Relaxed structures from a DFT study of C on O's site in HfZrO4 (P21)

They can include metastable forms and reference structures, such as a clean host or a free molecule. Learned potentials proposed many of the starting structures, and made any amorphous part.

A periodic cell (CHf16O63Zr16, charge -2), relaxed in r2SCAN:
96
Lattice="-0.0046 0 10.5321 10.0993 0 5.2652 -0.0023 10.1551 5.266" pbc="T T T"
Zr 1.255 2.545 2.402
Zr 3.859 0.059 2.731
O 2.847 3.371 3.44
O 0.181 6.357 3.846
O 0.191 1.295 3.854
O 5.244 1.287 3.859
O 0.139 3.858 4.13
O 2.841 0.787 4.524
O 7.894 0.76 4.561
O 2.854 5.845 4.584
Hf 3.873 2.555 5.095
Hf 1.175 0.04 5.398
Hf 6.233 0.007 5.418
Hf 1.192 5.085 5.436
O 2.184 8.309 5.931
O 2.218 3.304 6.01
O 7.238 3.274 5.988
O 4.852 1.267 6.447
O 9.819 1.269 6.486
O 4.859 6.346 6.45
O 4.856 3.798 6.703
O 2.167 0.739 7.113
O 7.173 0.684 7.209
O 2.158 5.766 7.215
O 7.203 5.775 7.204
Zr 1.214 7.625 7.724
Zr 6.214 7.619 7.73
Zr 1.192 2.549 7.753
Zr 6.189 2.538 7.793
Zr 8.922 0.031 8.049
Zr 3.852 5.017 8.129
Zr 8.914 5.075 8.079
O 7.927 3.237 8.616
O 7.944 8.314 8.59
O 2.899 8.371 8.585
O 2.855 3.209 8.702
O 5.179 1.229 9.123
O 0.173 1.296 9.149
O 5.206 6.332 9.11
O 0.157 6.382 9.111
O 0.197 8.905 9.311
O 5.302 8.859 9.33
O 0.197 3.843 9.36
O 5.239 3.784 9.361
O 2.76 0.617 9.617
O 7.912 0.754 9.818
O 7.874 5.824 9.836
O 2.805 5.905 9.806
Hf 3.886 7.639 10.335
Hf 8.928 7.605 10.34
Hf 8.942 2.558 10.371
Hf 3.61 2.232 10.555
Hf 6.187 5.024 10.697
Hf 1.154 5.152 10.708
Hf 1.155 0.007 10.751
O 2.212 8.409 11.207
O 7.281 8.373 11.227
O 7.296 3.3 11.255
O 2.281 3.559 11.294
O 5.042 1.285 11.693
O 9.908 1.29 11.728
O 4.852 6.345 11.694
O 9.914 6.35 11.713
O 4.884 8.867 11.892
O 9.927 8.886 11.933
O 4.933 3.82 12.043
O 9.937 3.817 11.975
C 2.409 1.012 12.133
O 7.264 0.682 12.444
O 7.221 5.799 12.453
O 2.151 5.884 12.456
Zr 6.261 2.538 13.019
Zr 6.24 7.612 12.977
Zr 1.176 7.665 12.993
Zr 8.938 0.009 13.335
Zr 3.839 5.09 13.316
Zr 8.917 5.095 13.325
Zr 3.872 10.141 13.257
O 2.924 8.282 13.828
O 7.954 3.268 13.895
O 7.935 8.334 13.872
O 5.229 6.339 14.37
O 5.245 3.809 14.646
O 0.184 8.877 14.561
O 5.267 8.87 14.559
O 7.892 5.824 15.108
Hf 3.885 7.62 15.609
Hf 8.926 7.638 15.612
Hf 8.921 2.571 15.651
Hf 6.259 10.132 15.929
Hf 6.22 5.074 15.982
O 7.249 8.333 16.489
O 9.878 6.388 17.002
O 9.901 3.834 17.184
O 4.868 8.889 17.158
O 9.911 8.919 17.163

A periodic cell (CHf16O63Zr16), relaxed in r2SCAN:
96
Lattice="-0.0046 0 10.5321 10.0993 0 5.2652 -0.0023 10.1551 5.266" pbc="T T T"
C 1.688 0.417 2.438
Zr 1.212 2.691 2.396
O 2.903 3.252 3.365
O 0.726 0.964 3.489
O 5.244 1.298 3.887
O 0.166 6.307 3.871
O 0.178 3.712 4.084
O 7.865 0.742 4.538
O 2.835 5.831 4.581
O 3 0.678 4.73
Hf 3.893 2.548 5.126
Hf 6.201 0.021 5.439
Hf 1.165 5.072 5.454
O 2.18 8.365 5.949
O 2.206 3.289 5.974
O 7.229 3.287 5.965
O 9.798 1.324 6.415
O 4.866 1.305 6.522
O 4.846 6.37 6.481
O 4.864 3.836 6.671
O 7.194 0.683 7.196
O 2.143 5.792 7.194
O 7.201 5.809 7.188
O 2.146 0.66 7.253
Zr 1.181 2.535 7.707
Zr 6.218 2.556 7.733
Zr 6.194 7.647 7.737
Zr 1.188 7.734 7.72
Zr 3.865 0.012 8.107
Zr 3.836 5.094 8.073
Zr 8.887 5.08 8.055
Zr 3.811 10.14 8.102
O 2.906 3.2 8.593
O 7.944 3.229 8.603
O 2.965 8.19 8.617
O 7.923 8.325 8.602
O 0.126 1.278 9.066
O 0.199 6.377 9.135
O 5.248 1.278 9.174
O 5.241 6.356 9.15
O 0.2 3.825 9.306
O 5.248 3.818 9.334
O 5.241 8.902 9.336
O 0.156 8.866 9.357
O 8.024 0.768 9.792
O 7.888 5.772 9.839
O 2.88 5.764 9.869
O 2.826 0.723 9.96
Hf 3.883 2.547 10.376
Hf 8.824 2.605 10.425
Hf 3.896 7.608 10.379
Hf 8.886 7.593 10.358
Hf 1.088 0.011 10.747
Hf 6.244 0.03 10.704
Hf 1.139 5.126 10.67
Hf 6.181 5.111 10.713
Hf 1.263 10.087 10.698
O 2.188 3.276 11.194
O 7.194 3.315 11.24
O 2.187 8.282 11.239
O 7.184 8.329 11.202
O 10.01 1.303 11.541
O 9.905 6.353 11.738
O 4.836 1.276 11.764
O 4.827 6.36 11.77
O 9.777 8.838 11.849
O 4.836 3.826 11.942
O 9.884 3.818 11.943
O 4.835 8.916 11.95
O 7.258 0.787 12.394
O 2.11 5.729 12.479
O 7.197 5.807 12.454
Zr 6.184 2.565 13.034
Zr 1.166 7.611 13.034
Zr 6.219 7.647 13.004
Zr 8.924 5.129 13.329
Zr 8.934 10.14 13.257
Zr 3.85 5.109 13.359
O 7.907 3.288 13.854
O 2.899 8.31 13.876
O 7.928 8.331 13.868
O 5.226 6.372 14.419
O 5.236 3.838 14.605
O 0.171 8.87 14.604
O 5.247 8.909 14.61
O 7.9 5.83 15.107
Hf 8.889 2.571 15.579
Hf 3.87 7.639 15.641
Hf 8.913 7.63 15.642
Hf 6.211 5.1 15.972
O 7.256 8.41 16.511
O 9.888 6.386 17.009
O 9.875 3.871 17.142
O 4.868 8.914 17.18
O 9.936 8.905 17.221
Zr 8.896 10.139 18.581

A periodic cell (CHf16O63Zr16, charge +2), relaxed in r2SCAN:
96
Lattice="-0.0046 0 10.5321 10.0993 0 5.2652 -0.0023 10.1551 5.266" pbc="T T T"
O 0.014 1.303 1.249
Zr 1.112 2.712 2.543
Zr 4.122 0.054 2.869
O 2.892 3.251 3.351
O 0.24 1.304 3.852
O 0.168 6.376 3.854
O 5.378 1.342 3.97
O 0.192 3.855 4.069
O 2.869 0.781 4.446
O 7.988 0.687 4.621
O 2.831 5.877 4.557
Hf 3.896 2.558 5.124
Hf 1.204 0.017 5.415
Hf 6.267 0.023 5.492
Hf 1.184 5.109 5.457
O 2.217 3.323 5.977
O 7.252 3.271 5.973
O 2.292 8.449 6.045
O 4.857 1.278 6.505
O 4.857 6.351 6.452
O 4.87 3.817 6.684
O 2.187 0.739 7.158
O 7.255 0.729 7.197
O 2.131 5.848 7.179
O 7.203 5.807 7.174
C 2.234 9.33 7.264
Zr 1.179 2.563 7.729
Zr 0.951 7.603 7.696
Zr 6.248 7.607 7.713
Zr 6.234 2.565 7.758
Zr 3.833 5.106 8.048
Zr 3.869 0.026 8.087
Zr 8.963 0.021 8.074
Zr 8.893 5.126 8.066
O 2.799 8.544 8.328
O 2.863 3.292 8.644
O 7.957 3.257 8.613
O 7.933 8.345 8.579
O 0.177 1.273 9.108
O 5.195 6.379 9.116
O 5.219 1.289 9.17
O 0.134 6.338 9.15
O 5.236 3.835 9.329
O 0.161 8.91 9.338
O 5.216 8.907 9.348
O 0.186 3.804 9.352
O 7.923 0.754 9.83
O 7.864 5.823 9.808
O 2.817 5.904 9.809
O 2.808 0.767 9.913
Hf 8.871 7.629 10.315
Hf 3.859 2.574 10.375
Hf 8.92 2.553 10.373
Hf 3.926 7.591 10.432
Hf 6.239 0.034 10.702
Hf 1.161 5.096 10.686
Hf 6.213 5.083 10.693
O 7.249 3.289 11.238
O 7.162 8.3 11.193
O 2.232 8.382 11.169
O 2.184 3.262 11.292
O 9.915 1.278 11.714
O 9.84 6.342 11.716
O 4.838 6.368 11.737
O 4.819 1.312 11.79
O 9.732 8.883 11.792
O 4.853 3.841 11.928
O 9.916 3.813 11.94
O 4.862 8.903 11.97
O 2.151 5.787 12.442
O 7.18 0.739 12.471
O 7.171 5.751 12.467
Zr 6.234 2.611 13.003
Zr 1.188 7.627 12.985
Zr 6.266 7.634 13.006
Zr 8.908 0.023 13.289
Zr 3.85 5.094 13.34
Zr 8.878 5.061 13.346
O 7.975 8.322 13.846
O 7.946 3.227 13.911
O 2.876 8.36 13.914
O 5.221 6.37 14.389
O 5.215 3.845 14.599
O 0.203 8.889 14.55
O 5.281 8.909 14.591
O 7.87 5.831 15.096
Hf 8.931 2.528 15.646
Hf 3.974 7.616 15.589
Hf 8.915 7.627 15.643
Hf 1.081 10.14 15.881
Hf 6.225 5.064 15.969
O 7.265 8.396 16.491
O 9.907 6.368 16.994
O 9.882 3.849 17.208
O 4.92 8.896 17.188
O 9.949 8.903 17.191

A periodic cell (CHf16O63Zr16, charge +4), relaxed in r2SCAN:
96
Lattice="-0.0046 0 10.5321 10.0993 0 5.2652 -0.0023 10.1551 5.266" pbc="T T T"
Zr 1.096 2.601 2.747
O 2.844 3.364 3.408
O 0.14 6.292 3.823
O 0.148 1.253 3.934
O 5.26 1.275 3.879
O 0.161 3.805 4.148
O 2.727 0.847 4.367
O 7.982 0.712 4.611
Hf 3.892 2.574 5.094
Hf 1.168 5.103 5.458
O 2.243 3.328 6.038
O 7.351 3.326 5.978
O 2.147 8.429 6.027
O 4.872 1.264 6.414
O 4.821 6.351 6.451
O 10.034 1.231 6.569
O 4.887 3.799 6.633
O 7.204 0.695 7.174
O 2.215 0.752 7.199
O 2.153 5.824 7.192
O 7.186 5.788 7.178
Zr 1.195 2.556 7.741
Zr 6.301 2.555 7.653
Zr 1.155 7.618 7.75
Zr 6.206 7.6 7.724
Zr 8.887 5.046 8.023
Zr 3.863 5.1 8.014
Zr 8.876 0.015 8.112
Zr 3.958 10.127 8.137
O 8.03 3.161 8.569
O 7.858 8.34 8.612
O 2.843 8.388 8.628
O 2.912 3.249 8.757
O 0.233 1.204 9.144
O 5.173 1.292 9.114
O 0.154 6.352 9.137
O 5.181 6.37 9.127
O 5.409 3.884 9.215
O 0.179 8.897 9.336
O 5.201 8.907 9.33
O 0.244 3.788 9.379
O 2.827 5.8 9.819
O 7.871 5.766 9.784
O 7.863 0.743 9.854
Hf 4.188 2.674 10.241
O 2.805 0.767 10.287
Hf 8.816 7.511 10.339
Hf 8.873 2.533 10.432
Hf 3.842 7.592 10.357
Hf 1.07 5.213 10.64
Hf 6.203 5.151 10.718
Hf 1.157 10.139 10.735
Hf 6.264 10.142 10.68
O 7.194 3.298 11.238
O 7.188 8.3 11.216
O 2.209 8.376 11.263
C 2.633 1.222 11.524
O 2.428 2.526 11.504
O 9.887 6.336 11.728
O 4.857 1.3 11.753
O 9.915 1.268 11.764
O 4.832 6.388 11.758
O 4.817 3.865 11.863
O 4.865 8.894 11.927
O 9.822 8.855 11.928
O 0.03 3.808 11.953
O 9.914 3.796 11.97
O 2.146 5.757 12.385
O 7.203 5.787 12.448
O 7.182 0.739 12.469
Zr 6.239 2.586 13.019
Zr 1.168 7.577 13.007
Zr 6.229 7.622 13.024
Zr 3.924 10.113 13.218
Zr 3.847 5.14 13.349
Zr 8.89 5.063 13.33
O 7.977 3.207 13.9
O 7.915 8.352 13.886
O 2.786 8.471 13.941
O 5.2 6.384 14.417
O 5.244 3.831 14.564
O 0.064 8.777 14.556
O 5.2 8.919 14.589
O 7.877 5.843 15.074
O 2.776 5.932 15.056
Hf 8.99 2.501 15.647
Hf 8.878 7.645 15.627
Hf 3.839 7.656 15.639
Hf 0.881 9.926 15.902
Hf 6.215 5.105 15.953
Hf 6.217 10.129 15.985
O 7.222 8.38 16.507
O 9.847 6.362 16.98
O 4.829 8.891 17.197
O 9.921 8.88 17.21
Zr 8.868 10.149 18.56

A periodic cell (CHf16O63Zr16, charge -1, atomic moments summing to 0.6 μB), relaxed in r2SCAN:
96
Lattice="-0.0046 0 10.5321 10.0993 0 5.2652 -0.0023 10.1551 5.266" pbc="T T T"
C 2.103 0.62 1.994
Zr 1.218 2.575 2.434
O 2.893 3.297 3.373
O 0.202 1.304 3.87
O 5.274 1.306 3.896
O 0.192 6.363 3.856
O 0.17 3.848 4.087
O 2.904 0.729 4.637
O 7.898 0.745 4.552
O 2.87 5.808 4.568
Hf 3.885 2.555 5.098
Hf 1.186 0.03 5.418
Hf 6.228 0.018 5.442
Hf 1.178 5.103 5.435
O 2.138 8.246 5.867
O 2.198 3.284 5.968
O 7.233 3.276 5.954
O 4.849 1.287 6.486
O 9.797 1.305 6.453
O 4.855 6.348 6.456
O 4.868 3.82 6.67
O 2.138 0.699 7.215
O 7.185 0.693 7.203
O 2.152 5.778 7.2
O 7.209 5.781 7.185
Zr 6.226 2.549 7.739
Zr 1.182 2.565 7.731
Zr 6.231 7.618 7.727
Zr 1.219 7.701 7.692
Zr 8.944 0.045 8.043
Zr 3.865 0.014 8.066
Zr 3.856 5.088 8.068
Zr 8.929 5.092 8.061
Zr 3.929 10.153 8.078
O 2.903 3.226 8.608
O 7.944 3.249 8.596
O 2.957 8.24 8.593
O 7.937 8.325 8.589
O 0.165 1.304 9.123
O 5.229 1.275 9.136
O 5.241 6.337 9.123
O 0.205 6.393 9.12
O 0.206 3.843 9.315
O 5.242 3.803 9.343
O 0.209 8.924 9.304
O 5.282 8.868 9.363
O 7.911 0.752 9.824
O 7.898 5.823 9.827
O 2.846 0.727 9.862
O 2.87 5.793 9.85
Hf 8.925 7.627 10.346
Hf 3.869 2.531 10.384
Hf 8.934 2.56 10.359
Hf 3.883 7.615 10.364
Hf 1.118 0.02 10.695
Hf 6.234 0.003 10.687
Hf 1.16 5.117 10.692
Hf 6.224 5.082 10.697
O 2.204 3.319 11.219
O 7.251 3.288 11.223
O 2.19 8.36 11.205
O 7.243 8.353 11.219
O 4.878 1.273 11.729
O 9.907 1.296 11.725
O 4.864 6.353 11.728
O 9.902 6.367 11.726
O 4.864 3.812 11.939
O 9.917 3.832 11.936
O 4.862 8.899 11.937
O 9.866 8.899 11.884
O 7.209 0.713 12.445
O 2.15 5.803 12.452
O 7.213 5.792 12.45
Zr 6.238 2.559 13.002
Zr 6.241 7.641 12.99
Zr 1.175 7.651 12.985
Zr 8.916 0.021 13.32
Zr 3.861 5.099 13.333
Zr 8.938 5.124 13.32
O 2.908 8.314 13.844
O 7.942 3.272 13.86
O 7.951 8.337 13.864
O 5.24 6.363 14.388
O 0.17 8.887 14.545
O 5.252 3.832 14.593
O 5.249 8.899 14.587
O 7.914 5.83 15.098
Hf 8.917 2.575 15.615
Hf 3.873 7.619 15.617
Hf 8.94 7.65 15.608
Hf 6.227 5.09 15.96
O 7.255 8.359 16.485
O 9.898 6.387 16.994
O 9.896 3.853 17.161
O 4.873 8.878 17.178
O 9.913 8.917 17.166

A periodic cell (CHf16O63Zr16, charge +1, atomic moments summing to 0.7 μB), relaxed in r2SCAN:
96
Lattice="-0.0046 0 10.5321 10.0993 0 5.2652 -0.0023 10.1551 5.266" pbc="T T T"
Zr 1.201 2.574 2.456
Zr 3.954 0.016 2.834
O 2.861 3.329 3.388
O 0.204 1.264 3.843
O 0.168 6.311 3.835
O 5.28 1.277 3.864
O 0.188 3.803 4.07
O 2.809 0.79 4.459
O 2.828 5.862 4.548
O 7.948 0.716 4.581
Hf 3.888 2.564 5.085
Hf 1.176 0.007 5.431
Hf 1.174 5.081 5.425
O 2.118 8.302 5.947
O 2.228 3.294 5.998
O 7.248 3.264 5.976
O 4.852 1.246 6.403
O 9.825 1.275 6.507
O 4.834 6.34 6.452
O 4.87 3.786 6.683
O 2.186 0.728 7.244
O 7.146 0.664 7.219
O 2.152 5.773 7.196
O 7.199 5.779 7.179
Zr 1.197 2.564 7.743
Zr 1.193 7.621 7.727
Zr 6.215 7.604 7.712
Zr 6.212 2.518 7.752
Zr 8.906 5.061 8.04
Zr 8.89 0.023 8.098
Zr 3.852 5.056 8.06
O 7.936 3.221 8.595
O 7.905 8.308 8.59
O 2.89 8.363 8.604
O 2.887 3.209 8.684
O 0.204 1.242 9.138
O 5.039 1.26 9.105
O 5.216 6.333 9.11
O 0.167 6.358 9.118
O 0.203 3.816 9.338
O 0.192 8.901 9.336
O 5.266 8.873 9.327
O 5.27 3.807 9.351
O 7.864 0.781 9.819
O 2.835 5.846 9.808
O 7.885 5.788 9.809
Hf 8.869 7.54 10.336
Hf 3.873 7.6 10.338
Hf 8.935 2.554 10.363
Hf 3.925 2.625 10.471
O 2.716 0.852 10.556
Hf 1.169 5.107 10.697
Hf 6.223 5.086 10.704
Hf 6.266 10.143 10.681
O 7.28 3.311 11.244
O 7.237 8.323 11.221
O 2.232 3.421 11.283
O 2.246 8.419 11.252
O 5.024 1.318 11.696
O 9.927 1.273 11.718
O 9.903 6.338 11.716
O 4.857 6.351 11.721
C 2.449 0.849 11.942
O 9.929 3.808 11.934
O 4.889 8.864 11.909
O 9.842 8.868 11.949
O 4.883 3.825 11.959
O 2.175 5.871 12.435
O 7.244 0.694 12.456
O 7.218 5.791 12.451
Zr 6.273 2.551 12.995
Zr 1.171 7.624 13
Zr 6.253 7.601 13.009
Zr 3.924 10.091 13.197
Zr 3.848 5.109 13.335
Zr 8.931 5.083 13.32
O 7.971 3.234 13.88
O 7.929 8.338 13.893
O 2.834 8.439 13.924
O 5.21 6.356 14.391
O 5.246 3.816 14.598
O 0.112 8.806 14.556
O 5.231 8.889 14.57
O 7.885 5.812 15.088
Hf 8.916 2.56 15.629
Hf 3.838 7.631 15.634
Hf 8.918 7.61 15.621
Hf 6.225 10.133 15.948
Hf 6.215 5.076 15.969
Hf 0.878 10.065 15.96
O 7.24 8.355 16.492
O 9.892 6.353 16.99
O 9.931 3.809 17.197
O 4.838 8.895 17.175
O 9.925 8.885 17.18
Zr 8.906 10.141 18.56

A periodic cell (CHf16O63Zr16, charge +3, atomic moments summing to 0.7 μB), relaxed in r2SCAN:
96
Lattice="-0.0046 0 10.5321 10.0993 0 5.2652 -0.0023 10.1551 5.266" pbc="T T T"
O 0.017 1.308 1.242
Zr 1.104 2.708 2.55
Zr 4.16 0.092 2.901
O 2.891 3.242 3.356
O 0.235 1.291 3.849
O 0.175 6.377 3.859
O 5.4 1.355 3.987
O 0.187 3.849 4.072
O 2.871 0.77 4.423
O 8.002 0.674 4.632
O 2.831 5.876 4.56
Hf 3.897 2.566 5.138
Hf 1.2 0.022 5.422
Hf 1.178 5.105 5.443
Hf 6.279 0.025 5.503
O 2.213 3.326 5.974
O 7.245 3.278 5.978
O 2.266 8.459 6.009
O 4.859 1.276 6.507
O 4.847 6.353 6.461
O 4.859 3.819 6.686
O 2.195 0.748 7.15
C 2.376 9.288 7.124
O 7.264 0.741 7.199
O 7.198 5.81 7.178
O 2.116 5.851 7.178
Zr 1.178 2.572 7.723
Zr 0.909 7.51 7.748
Zr 6.241 7.611 7.714
Zr 6.229 2.572 7.761
Zr 3.873 0.026 8.083
Zr 8.954 0.015 8.08
Zr 3.835 5.112 8.056
Zr 8.889 5.129 8.071
O 2.759 8.541 8.228
O 7.944 3.268 8.627
O 7.922 8.344 8.588
O 2.852 3.313 8.656
O 0.168 1.28 9.089
O 0.102 6.305 9.146
O 5.193 6.384 9.129
O 5.216 1.295 9.178
O 5.229 3.842 9.326
O 0.2 8.882 9.328
O 0.177 3.792 9.361
O 5.197 8.909 9.355
O 7.924 0.743 9.838
O 7.871 5.842 9.82
O 2.788 5.945 9.794
O 2.809 0.776 9.907
Hf 8.882 7.638 10.318
Hf 8.916 2.549 10.375
Hf 3.856 2.583 10.374
Hf 1.06 0.03 10.544
Hf 3.941 7.581 10.467
Hf 6.228 0.04 10.705
Hf 1.166 5.075 10.693
Hf 6.217 5.086 10.687
O 7.251 3.296 11.245
O 7.2 8.323 11.216
O 2.242 8.394 11.167
O 2.18 3.264 11.297
O 9.911 1.277 11.713
O 9.832 6.342 11.724
O 4.849 6.363 11.749
O 4.807 1.321 11.807
O 9.835 8.886 11.835
O 4.847 3.848 11.919
O 9.912 3.815 11.937
O 4.881 8.902 11.979
O 2.158 5.789 12.436
O 7.165 0.74 12.475
O 7.164 5.746 12.47
Zr 6.225 2.622 12.994
Zr 1.19 7.623 12.977
Zr 6.276 7.631 13.014
Zr 8.891 0.019 13.28
Zr 8.843 5.024 13.349
Zr 3.845 5.084 13.343
O 7.996 8.319 13.85
O 7.935 3.213 13.923
O 2.876 8.36 13.918
O 5.222 6.368 14.392
O 0.189 8.886 14.542
O 5.211 3.846 14.601
O 5.295 8.907 14.586
O 7.857 5.836 15.103
Hf 3.996 7.598 15.564
Hf 8.921 2.528 15.661
Hf 8.904 7.626 15.656
Hf 6.219 5.064 15.976
O 7.259 8.401 16.493
O 9.914 6.364 16.987
O 9.875 3.851 17.215
O 4.907 8.906 17.19
O 9.947 8.903 17.182

A periodic cell (CHf16O63Zr16, charge -2), relaxed in r2SCAN:
96
Lattice="-0.0046 0 10.5321 10.0993 0 5.2652 -0.0023 10.1551 5.266" pbc="T T T"
O 2.221 0.692 1.876
Zr 1.128 2.521 2.517
Zr 3.875 0.015 2.813
O 2.907 3.232 3.349
C 0.207 1.265 3.89
O 5.26 1.28 3.868
O 0.188 6.404 3.867
O 0.178 3.913 4.056
O 2.925 0.678 4.594
O 7.912 0.737 4.565
O 2.858 5.818 4.57
Hf 3.871 2.527 5.089
Hf 1.119 0.044 5.398
Hf 6.233 0.019 5.446
Hf 1.175 5.098 5.436
O 2.196 8.331 5.95
O 2.213 3.302 5.96
O 7.242 3.278 5.954
O 9.926 1.273 6.42
O 4.851 1.274 6.466
O 4.847 6.347 6.458
O 4.879 3.809 6.678
O 2.152 0.735 7.17
O 7.217 0.751 7.165
O 2.156 5.784 7.197
O 7.205 5.801 7.181
Zr 6.255 2.538 7.746
Zr 1.175 2.55 7.733
Zr 1.178 7.623 7.742
Zr 6.232 7.633 7.732
Zr 3.852 0.019 8.04
Zr 8.971 0.033 8.104
Zr 3.867 5.08 8.063
Zr 8.922 5.12 8.076
O 2.892 3.246 8.592
O 7.896 3.338 8.631
O 2.906 8.306 8.595
O 7.95 8.318 8.604
O 0.198 1.285 9.142
O 5.198 1.278 9.107
O 0.175 6.316 9.119
O 5.231 6.344 9.112
O 0.194 3.808 9.332
O 5.22 3.816 9.349
O 0.206 8.803 9.341
O 5.27 8.883 9.332
O 2.848 0.739 9.807
O 7.791 0.789 9.808
O 2.848 5.816 9.832
O 7.894 5.861 9.845
Hf 8.997 2.505 10.307
Hf 3.858 2.544 10.367
Hf 3.881 7.618 10.357
Hf 8.941 7.65 10.363
Hf 1.184 0.011 10.704
Hf 6.203 0.007 10.694
Hf 1.177 5.067 10.707
Hf 6.242 5.057 10.7
O 2.202 3.303 11.184
O 7.232 3.282 11.246
O 2.209 8.31 11.229
O 7.258 8.371 11.239
O 4.856 1.281 11.72
O 4.859 6.344 11.717
O 9.895 6.357 11.729
O 9.842 1.285 11.822
O 4.855 3.812 11.943
O 9.944 3.825 11.932
O 4.87 8.892 11.931
O 9.941 8.89 11.924
O 7.176 0.677 12.469
O 2.147 5.773 12.468
O 7.202 5.779 12.464
Zr 6.245 2.547 12.977
Zr 1.182 7.647 12.97
Zr 6.236 7.625 12.997
Zr 8.92 0.03 13.336
Zr 3.855 5.066 13.331
Zr 8.916 5.069 13.322
O 7.954 3.228 13.871
O 2.888 8.326 13.87
O 7.926 8.279 13.898
O 5.231 6.347 14.39
O 5.246 3.812 14.603
O 0.198 8.918 14.58
O 5.236 8.892 14.59
O 7.901 5.782 15.107
Hf 8.934 2.547 15.644
Hf 3.874 7.62 15.623
Hf 8.911 7.599 15.626
Hf 6.214 5.072 15.971
O 7.234 8.353 16.492
O 9.907 6.356 16.999
O 9.873 3.824 17.193
O 4.846 8.879 17.199
O 9.897 8.898 17.182

A periodic cell (CHf16O63Zr16), relaxed in r2SCAN:
96
Lattice="-0.0046 0 10.5321 10.0993 0 5.2652 -0.0023 10.1551 5.266" pbc="T T T"
O 2.116 0.648 1.938
Zr 1.02 2.393 2.574
Zr 3.829 0.007 2.828
O 2.829 3.215 3.369
O 5.208 1.261 3.88
O 0.179 6.385 3.86
O 0.202 3.891 4.096
O 7.862 0.767 4.526
O 2.784 0.748 4.557
O 2.846 5.824 4.571
Hf 3.826 2.544 5.103
Hf 1.101 0.015 5.449
Hf 6.19 0.03 5.434
Hf 1.182 5.117 5.456
O 2.183 3.3 5.993
O 7.238 3.296 5.983
O 2.241 8.341 5.957
O 9.912 1.213 6.369
O 4.817 1.284 6.49
O 4.856 6.372 6.458
O 4.854 3.831 6.683
O 2.163 0.702 7.196
O 7.178 0.784 7.183
O 2.162 5.778 7.21
O 7.201 5.805 7.187
Zr 6.243 7.617 7.741
Zr 1.181 2.549 7.766
Zr 6.228 2.599 7.759
Zr 1.205 7.604 7.755
Zr 3.887 0.027 8.064
Zr 3.862 5.083 8.083
Zr 8.913 5.106 8.065
O 2.898 3.23 8.636
O 2.939 8.289 8.588
O 7.934 8.344 8.61
O 7.861 3.356 8.695
O 0.195 1.27 9.139
O 0.178 6.318 9.137
O 5.227 6.349 9.121
C 9.846 1.192 9.188
O 5.351 1.255 9.197
O 0.233 8.813 9.292
O 5.25 8.887 9.346
O 0.176 3.801 9.36
O 5.199 3.819 9.363
O 2.901 0.743 9.838
O 8.513 0.709 9.756
O 7.885 5.862 9.843
O 2.833 5.802 9.852
Hf 8.941 7.625 10.339
Hf 3.844 2.561 10.412
Hf 8.977 2.711 10.442
Hf 3.865 7.605 10.37
Hf 1.172 5.04 10.738
Hf 6.22 5.073 10.695
O 2.187 8.34 11.211
O 2.174 3.265 11.27
O 7.193 3.284 11.257
O 7.33 8.472 11.288
O 4.854 6.342 11.713
O 9.894 6.351 11.738
O 4.81 1.263 11.777
O 9.904 1.335 11.825
O 9.998 8.82 11.847
O 4.872 8.891 11.929
O 4.849 3.802 11.96
O 9.93 3.857 11.976
O 7.234 0.744 12.351
O 7.201 5.793 12.444
O 2.146 5.797 12.466
Zr 6.215 2.548 13.015
Zr 1.184 7.641 12.977
Zr 6.199 7.591 12.995
Zr 8.847 10.006 13.067
Zr 8.925 0.039 13.331
Zr 3.805 5.024 13.335
Zr 8.9 5.106 13.356
O 7.921 3.257 13.886
O 2.888 8.345 13.861
O 7.91 8.261 13.88
O 5.207 6.318 14.372
O 5.21 3.793 14.62
O 0.197 8.908 14.557
O 5.246 8.871 14.591
O 7.881 5.819 15.112
Hf 8.912 2.547 15.639
Hf 3.872 7.598 15.602
Hf 8.94 7.626 15.613
Hf 1.215 10.138 15.925
Hf 6.203 5.08 15.965
Hf 6.137 10.115 16.037
O 7.254 8.39 16.493
O 9.894 6.341 16.996
O 9.866 3.763 17.245
O 4.888 8.924 17.186
O 9.896 8.902 17.182
